Relaxed surfaces of Ga2Te3 (P42/mnm)

Miller indices refer to the conventional cell with roughly a = 5.9 Å, c = 18.2 Å. A slab's termination, or an adsorbate's site, needn't be the most stable one. Unless it was free, the lattice is the bulk crystal's, which may come from another functional.

A (210) slab (32 Ga and 48 Te atoms), relaxed in r2SCAN+rVV10 with the first 36 atoms held:
80
Lattice="13.2274 0 0 0 18.2118 0 0 0 27.6475" pbc="T T F"
Te 9.863 2.938 11.445
Te 9.863 15.274 11.445
Ga 5.291 1.523 11.933
Ga 11.905 4.553 11.933
Ga 11.905 13.659 11.933
Ga 5.291 16.689 11.933
Te 0.719 2.938 12.421
Te 0.719 15.274 12.421
Te 7.102 6.168 12.537
Te 7.102 12.044 12.537
Te 7.262 0 12.59
Te 0.666 9.106 12.581
Ga 2.645 4.553 13.256
Ga 9.259 7.583 13.256
Ga 9.259 10.629 13.256
Ga 2.645 13.659 13.256
Te 11.257 0 13.921
Te 4.625 9.106 13.93
Te 11.417 6.168 13.975
Te 11.417 12.044 13.975
Te 4.572 2.938 14.09
Te 4.572 15.274 14.09
Ga 0 1.523 14.578
Ga 6.614 4.553 14.578
Ga 6.614 13.659 14.578
Ga 0 16.689 14.578
Te 8.656 2.938 15.066
Te 8.656 15.274 15.066
Te 1.971 0 15.235
Te 1.811 6.168 15.182
Te 8.602 9.106 15.227
Te 1.811 12.044 15.182
Ga 10.582 4.553 15.901
Ga 3.968 7.583 15.901
Ga 3.968 10.629 15.901
Ga 10.582 13.659 15.901
Te 11.149 14.831 7.022
Te 2.12 15.126 8.166
Ga 13.089 13.973 8.373
Te 8.58 18.035 8.458
Te 1.865 8.978 8.65
Ga 10.621 16.471 8.946
Ga 1.78 3.972 9.525
Te 5.977 15.227 9.642
Ga 10.345 1.112 9.681
Te 5.853 2.933 9.726
Te 12.531 18.095 9.739
Te 12.537 5.811 9.763
Ga 3.679 13.947 9.76
Te 12.311 12.032 9.873
Ga 1.182 10.506 10.55
Ga 1.221 7.408 10.683
Ga 7.6 4.139 11
Ga 7.762 13.921 10.987
Te 3.34 5.904 11.138
Te 3.377 18.185 11.083
Te 9.742 9.118 11.227
Te 3.38 11.958 11.329
Te 5.875 0.095 16.737
Te 12.54 2.957 16.682
Te 6.067 6.159 16.689
Te 0.185 9.126 16.709
Te 5.914 12.257 16.666
Te 12.478 15.347 16.735
Ga 8.017 17.033 16.898
Ga 0.935 13.423 17.193
Ga 1.41 4.544 17.258
Ga 7.829 1.736 17.463
Te 10.045 6.275 17.751
Te 2.792 9.11 17.795
Te 10.062 11.958 17.751
Te 3.194 2.734 17.912
Te 9.819 0.103 18.048
Ga 5.285 4.062 18.117
Ga 12.266 7.346 18.588
Ga 12.281 10.853 18.57
Te 7.343 3.373 19.387
Te 1.029 5.914 19.371
Te 1.053 12.377 19.432
Te 11.622 9.135 20.358

A (111) slab (24 Ga and 36 Te atoms), relaxed in r2SCAN+rVV10 with the first 20 atoms held:
60
Lattice="8.3658 0 0 4.1829 18.686 0 0 0 25.8084" pbc="T T F"
Ga 4.183 8.486 11.207
Te 4.183 0.564 11.345
Te 6.457 9.866 11.524
Te 10.275 9.866 11.524
Te 8.366 0.482 11.702
Ga 2.091 2.097 11.885
Ga 6.274 2.097 11.885
Ga 8.366 14.393 12.563
Te 4.183 6.537 12.891
Te 8.366 6.531 12.918
Te 6.288 15.877 12.904
Te 10.443 15.877 12.904
Ga 8.366 17.361 13.245
Ga 6.274 10.971 13.923
Ga 10.457 10.971 13.923
Te 4.183 12.586 14.107
Te 2.274 3.202 14.285
Te 6.092 3.202 14.285
Te 8.366 12.504 14.463
Ga 8.366 4.581 14.602
Te 4.183 3.823 6.536
Te 8.366 2.175 7.224
Te 8.366 6.057 7.196
Te 6.24 10.201 7.541
Te 10.492 10.201 7.541
Ga 1.903 4.038 7.833
Ga 6.463 4.038 7.833
Ga 8.366 8.741 7.794
Te 6.22 17.101 8.639
Te 10.512 17.101 8.639
Te 4.183 7.297 8.887
Ga 4.183 15.637 8.926
Ga 8.366 0.054 8.991
Ga 6.399 11.719 9.633
Ga 10.332 11.719 9.633
Te 4.183 13.235 10.044
Te 8.366 13.484 9.952
Te 1.858 4.246 10.443
Te 6.508 4.246 10.443
Ga 4.183 5.424 10.614
Ga 8.366 7.644 15.194
Te 2.325 8.821 15.365
Te 6.041 8.821 15.365
Te 4.183 18.519 15.765
Te 8.366 18.27 15.857
Ga 2.216 1.349 16.175
Ga 6.149 1.349 16.175
Ga 4.183 13.014 16.817
Te 8.366 5.771 16.921
Ga 4.183 16.117 16.883
Te 6.22 14.653 17.17
Te 10.512 14.653 17.17
Ga 4.183 4.327 18.014
Ga 2.28 9.03 17.975
Ga 6.086 9.03 17.975
Te 2.057 2.867 18.267
Te 6.309 2.867 18.267
Te 4.183 7.011 18.613
Te 4.183 10.893 18.585
Te 8.366 9.245 19.273

A (100) slab (16 Ga and 24 Te atoms), relaxed in r2SCAN+rVV10:
40
Lattice="5.9155 0 0 0 18.2118 0 0 0 26.3494" pbc="T T F"
Te 1.175 0 7.011
Te 4.323 3.287 6.963
Te 4.323 14.925 6.963
Ga 5.585 1.531 8.418
Ga 5.585 16.681 8.418
Ga 3.255 4.099 9.063
Ga 3.255 14.112 9.063
Te 4.295 0 10.064
Te 4.615 6.087 10.1
Te 1.686 9.106 10.093
Te 4.615 12.124 10.1
Te 1.455 2.75 10.3
Te 1.455 15.462 10.3
Ga 0.096 4.504 11.719
Ga 3.034 7.572 11.671
Ga 3.034 10.64 11.671
Ga 0.096 13.708 11.719
Te 4.356 2.934 13.072
Te 4.356 15.278 13.072
Te 1.503 0 13.18
Te 4.461 9.106 13.169
Te 1.399 6.172 13.277
Te 1.399 12.04 13.277
Ga 3.053 4.602 14.631
Ga 3.053 13.61 14.631
Ga 0.077 1.534 14.678
Ga 0.077 16.678 14.678
Te 4.412 6.356 16.049
Te 4.412 11.855 16.049
Te 1.657 3.019 16.249
Te 1.657 15.193 16.249
Te 4.644 0 16.256
Te 1.337 9.106 16.286
Ga 0.297 5.006 17.287
Ga 0.297 13.205 17.287
Ga 2.627 7.575 17.932
Ga 2.627 10.637 17.932
Te 4.133 9.106 19.338
Te 1.366 5.819 19.386
Te 1.366 12.393 19.386

A (312) slab (48 Ga and 72 Te atoms), relaxed in r2SCAN+rVV10 with the first 61 atoms held:
120
Lattice="18.7064 0 0 7.4826 18.5921 0 0 0 28.4756" pbc="T T F"
Te 17.853 5.104 11.445
Te 8.336 5.17 11.765
Te 5.449 8.472 11.791
Ga 3.741 3.75 11.889
Ga 7.483 13.046 11.889
Te 15.129 8.505 11.951
Ga 10.289 6.907 12.196
Ga 19.642 6.907 12.196
Te 12.165 11.552 12.184
Te 21.506 11.557 12.208
Ga 14.03 16.203 12.196
Ga 23.383 16.203 12.196
Te 18.543 14.605 12.441
Ga 3.741 0.767 12.502
Ga 7.483 10.063 12.502
Te 9.517 14.637 12.601
Te 25.335 17.94 12.627
Te 15.819 18.005 12.947
Te 5.599 2.446 13.106
Te 14.978 2.448 13.118
Te 12.241 5.48 13.277
Te 2.724 5.546 13.597
Te 18.543 8.848 13.623
Ga 16.836 4.127 13.722
Ga 20.577 13.423 13.722
Te 9.517 8.881 13.783
Ga 4.677 7.283 14.028
Ga 14.03 7.283 14.028
Te 6.554 11.929 14.016
Te 15.894 11.934 14.041
Ga 8.418 16.579 14.028
Ga 17.771 16.579 14.028
Ga 16.836 1.143 14.335
Ga 20.577 10.439 14.335
Te 12.931 14.981 14.273
Te 22.611 15.014 14.433
Te 19.723 18.316 14.46
Te 10.207 18.382 14.78
Te 18.694 2.822 14.938
Te 9.366 2.824 14.951
Te 6.629 5.857 15.109
Te 15.819 5.922 15.429
Te 12.931 9.225 15.456
Ga 11.224 4.503 15.554
Te 3.905 9.258 15.616
Ga 14.965 13.799 15.554
Te 19.648 12.305 15.848
Ga 8.418 7.659 15.861
Ga 17.771 7.659 15.861
Te 10.282 12.31 15.873
Ga 12.159 16.956 15.861
Ga 21.512 16.956 15.861
Te 7.319 15.357 16.106
Ga 11.224 1.52 16.167
Ga 14.965 10.816 16.167
Te 6.629 0.1 16.292
Te 16.999 15.39 16.266
Te 15.819 0.166 16.612
Te 3.754 3.201 16.783
Te 13.082 3.198 16.771
Te 19.723 6.233 16.942
Te 23.355 16.371 7.106
Te 13.059 1.257 7.609
Te 10.206 4.533 7.717
Ga 13.672 15.932 8.389
Ga 22.598 18.449 8.409
Te 13.98 10.859 8.586
Te 11.228 14.087 8.668
Ga 14.629 2.818 8.786
Ga 6.447 15.978 8.842
Ga 11.895 5.812 9.03
Te 17.778 17.013 8.969
Te 8.56 17.301 8.976
Te 16.821 1.65 9.255
Te 7.568 1.631 9.408
Te 4.491 4.893 9.598
Ga 16.413 7.083 9.765
Ga 9.412 3.359 9.912
Te 14.169 5.092 9.893
Te 11.052 8.106 9.978
Ga 13.041 12.796 10.069
Ga 10.234 15.81 10.324
Te 8.412 11.17 10.375
Ga 9.45 0.304 10.589
Te 24.197 14.252 10.572
Te 15.04 14.443 10.572
Ga 13.168 9.679 10.707
Ga 19.457 16.333 10.688
Ga 6.226 6.216 10.769
Te 12.217 17.551 10.83
Te 21.604 17.711 10.981
Te 1.92 2.049 11.211
Te 11.192 2.103 11.331
Te 7.28 9.629 17.129
Te 10.181 6.301 17.306
Ga 9.516 14.351 17.304
Ga 16.28 17.665 17.269
Ga 5.516 5.056 17.423
Te 16.869 9.504 17.414
Ga 11.646 8.45 17.521
Ga 5.85 2.15 17.646
Ga 21.266 8.178 17.658
Te 14.045 12.698 17.676
Ga 24.942 17.08 17.676
Ga 9.362 11.118 17.964
Te 5.568 12.79 17.967
Te 20.8 15.63 17.976
Te 11.234 16.091 18.137
Te 10.451 0.45 18.48
Te 7.423 3.76 18.71
Te 4.429 6.771 19.091
Te 20.74 10.281 19.07
Ga 6.127 8.694 19.277
Te 8.042 13.071 19.283
Ga 22.907 14.836 19.286
Te 11.027 9.851 19.517
Ga 22.893 11.433 19.973
Te 24.778 16.533 20.084
Te 6.069 10.127 21.299
Te 22.135 13.486 21.345

A (215) slab (40 Ga and 60 Te atoms), relaxed in r2SCAN+rVV10 with the first 42 atoms held:
100
Lattice="13.2274 0 0 0 22.5085 0 0 0 26.0112" pbc="T T F"
Te 0.719 4.128 10.846
Te 12.508 11.418 10.884
Te 0.835 15.518 11.033
Ga 11.905 2.535 11.4
Te 1.971 8.159 11.397
Ga 5.291 13.789 11.4
Te 1.98 19.424 11.411
Te 3.365 11.992 11.674
Ga 0 6.541 11.76
Ga 6.614 17.795 11.76
Te 3.48 0.874 11.861
Te 4.456 16.228 12.01
Ga 7.936 10.56 12.111
Ga 1.323 21.814 12.111
Te 4.572 5.109 12.197
Ga 2.645 3.312 12.47
Te 5.966 8.942 12.474
Ga 9.259 14.566 12.47
Te 5.957 20.186 12.46
Te 7.102 1.583 12.837
Te 8.656 5.683 12.987
Te 7.217 12.973 13.024
Te 8.771 17.073 13.174
Ga 6.614 4.089 13.541
Te 9.907 9.714 13.537
Ga 0 15.344 13.541
Te 9.916 20.979 13.551
Te 11.301 13.547 13.814
Ga 7.936 8.096 13.901
Ga 1.323 19.35 13.901
Te 11.417 2.428 14.001
Te 12.393 17.782 14.15
Ga 9.259 0.861 14.251
Te 12.508 6.664 14.337
Ga 2.645 12.115 14.251
Ga 10.582 4.867 14.611
Te 0.675 10.497 14.615
Ga 3.968 16.121 14.611
Te 0.666 21.74 14.6
Te 1.811 3.138 14.978
Te 3.365 7.237 15.127
Te 1.926 14.528 15.165
Te 0.254 20.778 6.841
Te 12.59 16.546 7.251
Te 2.136 1.988 7.832
Te 4.475 10.041 7.932
Ga 12.4 18.902 8.152
Te 3.401 5.842 8.3
Ga 5.185 7.643 8.443
Ga 0.544 0.148 8.488
Te 4.536 20.994 8.461
Te 6.122 2.462 8.744
Ga 6.297 11.55 8.77
Te 5.866 14.029 8.87
Ga 4.036 0.868 9.242
Te 7.32 6.563 9.234
Te 7.324 17.947 9.29
Te 8.578 10.392 9.424
Ga 5.403 4.814 9.625
Ga 1.602 13.084 9.562
Te 8.802 21.859 9.578
Te 9.691 14.742 9.835
Ga 11.946 16.285 9.751
Te 10 3.451 9.917
Ga 10.338 12.239 9.863
Ga 6.638 20.444 9.894
Te 11.333 7.182 10.035
Ga 13.027 8.982 10.339
Ga 8.128 1.707 10.35
Te 11.25 18.741 10.429
Te 12.397 22.503 10.711
Te 3.476 18.661 15.3
Te 4.623 22.424 15.582
Ga 2.846 9.674 15.673
Ga 7.745 16.949 15.661
Te 4.54 11.474 15.976
Ga 5.535 6.417 16.148
Te 5.873 15.205 16.095
Ga 9.235 20.721 16.117
Te 6.182 3.914 16.176
Ga 3.926 2.371 16.26
Ga 1.043 5.572 16.449
Ga 10.47 13.842 16.387
Te 7.07 19.305 16.433
Te 7.295 8.264 16.587
Te 8.549 0.709 16.721
Te 8.553 12.093 16.777
Ga 11.837 17.788 16.769
Te 10.007 4.626 17.141
Ga 9.576 7.106 17.241
Te 9.751 16.194 17.267
Ga 2.101 18.508 17.523
Te 11.337 20.171 17.55
Ga 10.688 11.013 17.568
Te 12.472 12.814 17.711
Ga 3.473 22.262 17.859
Te 11.398 8.615 18.08
Te 0.509 16.668 18.179
Te 3.283 2.11 18.76
Te 2.391 20.386 19.17

A (203) slab (32 Ga and 48 Te atoms), relaxed in r2SCAN+rVV10 with the first 36 atoms held:
80
Lattice="5.9155 0 0 0 40.5168 0 0 0 26.3725" pbc="T T F"
Te 4.566 26.608 11.033
Te 4.566 40.288 11.118
Te 4.447 13.138 11.183
Te 1.469 33.387 11.201
Te 1.35 6.237 11.266
Te 1.35 19.917 11.351
Ga 2.958 17.874 11.857
Ga 2.958 24.632 11.859
Ga 0 31.375 11.854
Ga 0 38.132 11.857
Te 4.307 9.253 12.448
Te 4.307 36.09 12.363
Te 1.489 2.352 12.53
Te 4.427 22.619 12.513
Te 1.608 15.718 12.595
Te 1.608 29.398 12.68
Ga 2.958 0.339 13.184
Ga 2.958 7.097 13.186
Ga 0 27.355 13.186
Ga 0 34.113 13.189
Te 4.566 5.054 13.692
Te 4.566 18.734 13.777
Te 4.447 32.1 13.842
Te 1.469 11.833 13.86
Te 1.35 25.199 13.925
Te 1.35 38.88 14.01
Ga 2.958 3.078 14.518
Ga 0 9.821 14.513
Ga 0 16.578 14.516
Ga 2.958 36.837 14.516
Te 4.307 14.536 15.022
Te 4.307 28.216 15.107
Te 4.427 1.065 15.172
Te 1.489 21.315 15.189
Te 1.608 7.844 15.339
Te 1.608 34.681 15.254
Te 4.328 11.618 6.861
Te 1.653 4.881 7.263
Te 1.566 0.564 7.977
Te 4.393 21.101 8.228
Ga 2.62 2.822 8.422
Te 4.633 7.707 8.412
Ga 3.268 9.94 8.381
Te 1.277 14.487 8.396
Ga 5.593 12.535 8.937
Ga 3.088 5.69 9.246
Ga 5.501 19.338 9.585
Te 4.242 17.065 9.7
Te 4.586 30.687 9.651
Ga 2.57 39.49 9.66
Te 1.627 23.945 9.772
Te 1.389 37.262 9.838
Te 4.478 3.623 9.944
Te 1.455 10.616 10.066
Ga 3.128 21.933 10.368
Ga 0.013 15.133 10.537
Ga 0.077 8.429 10.586
Ga 3.375 28.918 10.88
Ga 0.417 5.535 15.493
Ga 2.971 19.32 15.835
Ga 3.034 26.023 15.787
Ga 0.17 12.52 16.005
Te 4.412 23.837 16.306
Te 1.52 30.83 16.428
Te 4.347 37.707 16.534
Te 4.585 10.508 16.601
Te 1.628 3.766 16.722
Te 1.285 17.388 16.672
Ga 5.528 35.479 16.712
Ga 2.543 15.114 16.788
Ga 0.13 28.762 17.127
Ga 2.635 21.917 17.435
Te 4.235 19.965 17.976
Ga 0.31 24.513 17.991
Te 1.675 26.746 17.96
Ga 5.578 31.63 17.95
Te 1.435 13.351 18.145
Te 4.523 33.889 18.395
Te 4.611 29.572 19.11
Te 1.371 22.835 19.511

A (216) slab (48 Ga and 72 Te atoms), relaxed in r2SCAN+rVV10 with the first 44 atoms held:
120
Lattice="13.2274 0 0 -5.291 24.1582 0 0 0 26.2329" pbc="T T F"
Ga 1.323 6.997 11.122
Ga 2.645 11.019 11.126
Ga -2.645 15.054 11.119
Ga -1.323 19.076 11.122
Te 4.625 1.401 11.631
Te 8.611 13.474 11.624
Te -1.811 21.635 11.6
Te 6.126 5.383 11.728
Te 7.217 9.632 11.688
Te -3.365 17.538 11.815
Ga 3.968 3.844 12.116
Ga 5.291 7.866 12.119
Ga 2.645 19.945 12.119
Ga 3.968 23.967 12.123
Te -1.926 10.273 12.423
Te 1.811 22.428 12.511
Te 8.602 2.252 12.608
Te 9.747 6.176 12.638
Te -0.675 14.337 12.615
Te 0.719 18.179 12.551
Ga 9.259 8.735 13.116
Ga -2.645 12.757 13.12
Ga 5.291 16.792 13.113
Ga 6.614 20.814 13.116
Te -0.666 3.139 13.625
Te 3.32 15.212 13.618
Te 6.126 23.373 13.595
Te 0.835 7.121 13.722
Te 1.926 11.37 13.682
Te 4.572 19.276 13.809
Ga 3.968 1.547 14.117
Ga 11.905 5.582 14.11
Ga 0 9.604 14.114
Ga -2.645 21.683 14.114
Te 6.01 12.011 14.418
Te 1.811 0.008 14.505
Te 8.656 19.918 14.545
Te 3.311 3.99 14.602
Te 4.456 7.914 14.632
Te 7.262 16.075 14.609
Ga 3.968 10.473 15.111
Ga 5.291 14.496 15.114
Ga 0 18.53 15.107
Ga 1.323 22.552 15.111
Te 2.762 2.442 6.916
Te 7.076 14.33 7.077
Ga 0.073 16.638 7.376
Te 4.685 6.266 7.587
Te 8.653 18.266 7.627
Te -3.082 22.424 7.742
Te 6.031 10.129 7.771
Ga 7.747 12 7.825
Ga 9.04 15.756 7.773
Ga 1.747 0.668 8.424
Ga 3.149 4.433 8.401
Ga 4.301 17.23 8.362
Te 6.979 2.879 8.459
Te 8.753 6.767 8.499
Te -1.934 14.828 8.568
Te -0.735 19.309 8.555
Te 1.471 23.323 8.719
Te 9.881 11.018 8.788
Ga 1.376 20.775 8.947
Ga 6.589 5.322 9.099
Ga 8.034 9.195 9.156
Te 4.15 23.829 9.438
Te 11.298 3.552 9.511
Te -0.585 7.698 9.524
Te 1.895 16.17 9.542
Te 0.668 11.78 9.622
Ga 2.323 13.702 9.723
Te 3.619 19.804 9.694
Ga 9 2.422 9.993
Ga 10.77 6.001 10.114
Ga 7.929 18.193 10.11
Ga -3.981 22.283 10.173
Te 3.375 8.548 10.431
Te 7.14 20.704 10.523
Te 0.491 0.57 10.636
Te 6.013 16.482 10.583
Te 1.826 4.422 10.655
Te 4.513 12.777 10.665
Te 6.11 0.969 15.578
Te 7.445 4.822 15.597
Te 9.86 13.067 15.65
Te -1.867 16.773 15.568
Te 8.733 8.845 15.71
Te -0.73 21.002 15.802
Ga 6.626 7.267 16.06
Ga 7.944 11.356 16.123
Ga 5.103 23.549 16.119
Ga 12.164 2.969 16.24
Te -0.973 9.745 16.539
Ga 0.322 15.848 16.51
Te 1.977 17.769 16.61
Te 9.866 1.839 16.721
Te 0.751 13.379 16.691
Te 3.23 21.851 16.708
Te 11.723 5.721 16.795
Ga 1.347 0.069 17.134
Ga 7.839 20.355 17.077
Ga 1.27 8.774 17.286
Te 5.992 18.531 17.445
Te 1.174 6.227 17.514
Te 3.38 10.24 17.678
Te 4.579 14.721 17.665
Te 7.12 22.783 17.734
Ga 4.787 0.958 17.832
Te 0.957 2.512 17.774
Ga 6.19 4.723 17.809
Ga -1.656 12.319 17.871
Ga 8.126 17.549 18.408
Te 5.728 7.125 18.491
Ga 6.833 13.794 18.46
Te -3.385 19.42 18.462
Te 7.22 11.283 18.606
Te -2.039 23.284 18.646
Ga 2.572 12.911 18.857
Te 8.797 15.219 19.156
Te 5.174 2.949 19.317

A (321) slab (56 Ga and 84 Te atoms), relaxed in r2SCAN+rVV10 with the first 56 atoms held:
140
Lattice="20.0413 0 0 -8.7302 19.46 0 0 0 25.7654" pbc="T T F"
Te -2.613 8.253 10.843
Ga -1.974 17.996 10.84
Ga 8.047 17.996 10.84
Te 10.387 16.758 10.925
Te 3.037 17.999 10.854
Ga -0.362 7.03 11.112
Ga 9.659 7.03 11.112
Te 4.655 7.23 11.068
Te 11.894 5.589 11.429
Ga 6.891 5.789 11.385
Ga 16.911 5.789 11.385
Te 4.783 14.28 11.644
Te -2.568 15.521 11.572
Te -0.879 4.566 11.654
Ga -0.228 14.283 11.657
Ga 9.793 14.283 11.657
Te 6.554 3.193 11.956
Te -0.822 11.73 12.032
Te 12.133 13.125 12.099
Te 13.487 2.201 12.175
Te 0.879 0.829 12.477
Ga 1.518 10.571 12.474
Te 6.529 10.574 12.488
Ga 11.539 10.571 12.474
Te 13.879 9.334 12.559
Ga -5.6 19.066 12.746
Ga 4.42 19.066 12.746
Te -0.583 19.266 12.702
Ga 1.653 17.824 13.019
Ga 11.673 17.824 13.019
Te 6.656 17.625 13.063
Te 0.924 8.096 13.206
Ga 3.264 6.859 13.291
Te 8.275 6.856 13.278
Ga 13.285 6.859 13.291
Te -6.117 16.601 13.288
Te 1.316 15.229 13.591
Te 2.67 4.305 13.666
Te 15.625 5.7 13.733
Te 8.249 14.237 13.809
Ga 5.01 3.147 14.108
Te 10.021 3.15 14.122
Ga 15.031 3.147 14.108
Te -4.359 12.864 14.111
Te 17.371 1.91 14.193
Te 2.909 11.841 14.336
Ga -2.108 11.642 14.38
Ga 7.913 11.642 14.38
Te 10.148 10.2 14.697
Ga 5.145 10.4 14.653
Ga 15.165 10.4 14.653
Te 4.416 0.672 14.84
Te -2.625 9.177 14.923
Ga -1.974 18.895 14.925
Te 3.037 18.892 14.912
Ga 8.047 18.895 14.925
Ga 8.758 12.976 7.121
Te -2.406 14.719 7.204
Te 11.822 5.009 7.256
Te -0.77 3.556 7.468
Te 6.334 11.085 7.585
Te 4.973 13.442 7.641
Te -0.726 10.752 7.654
Te 11.847 12.089 7.666
Te 6.364 2.584 7.758
Te 13.691 1.032 8.127
Ga -0.606 13.234 8.084
Ga 1.364 2.376 8.274
Te -7.847 19.322 8.293
Ga 18.789 1.246 8.404
Ga 11.818 2.761 8.42
Te 14.016 8.381 8.442
Ga 3.862 6.109 8.525
Te -0.642 18.068 8.621
Ga 8.199 1.149 8.783
Te 1.034 7.084 8.811
Ga 12.006 9.822 8.788
Te 6.818 17.056 8.787
Ga 1.158 9.617 8.873
Te -6.108 15.599 9.127
Te 8.306 5.906 9.233
Ga 13.243 6.013 9.179
Te 15.602 4.739 9.311
Ga -3.833 14.389 9.375
Te 1.205 14.582 9.403
Ga 13.296 13.133 9.637
Ga 6.43 14.657 9.643
Ga 3.412 13.139 9.803
Te 2.855 3.641 9.891
Ga 5.081 2.238 9.977
Ga 14.975 2.266 9.972
Te -4.444 11.936 9.967
Te 8.373 12.938 9.971
Te 10.074 2.184 10.233
Te 3.119 10.553 10.301
Te -4.316 19.154 10.405
Te 17.332 1.123 10.541
Te 10.047 9.586 10.481
Te -2.529 16.308 15.224
Te 4.757 7.844 15.284
Te 10.389 17.737 15.36
Te 11.684 6.877 15.465
Te 4.729 15.246 15.533
Te 6.43 4.493 15.794
Te -0.794 5.494 15.799
Ga -0.172 15.165 15.794
Ga 9.722 15.193 15.789
Te 11.948 13.789 15.874
Ga 11.391 4.291 15.963
Ga 8.373 2.774 16.122
Ga 1.507 4.297 16.128
Te 13.599 2.848 16.362
Ga 18.636 3.041 16.39
Te 6.497 11.525 16.533
Te -0.799 12.691 16.454
Te 0.87 1.831 16.639
Ga 1.56 11.417 16.586
Ga 13.645 7.814 16.892
Te 7.985 0.374 16.979
Ga 2.797 7.609 16.978
Te 13.769 10.346 16.954
Ga 6.604 16.281 16.982
Te 6.715 18.822 17.145
Ga 10.941 11.322 17.24
Te 0.788 9.049 17.324
Ga 2.985 14.669 17.345
Ga -3.986 16.184 17.362
Ga -6.602 15.054 17.491
Te -6.121 17.568 17.473
Te 1.112 16.398 17.638
Ga 15.409 4.196 17.681
Te 8.439 14.847 18.007
Te 9.83 3.988 18.125
Te 2.956 5.342 18.099
Te 15.529 6.678 18.111
Te 8.469 6.346 18.18
Te -4.468 13.874 18.298
Te 2.981 12.422 18.509
Te 17.21 2.711 18.562
Ga 6.045 4.454 18.644
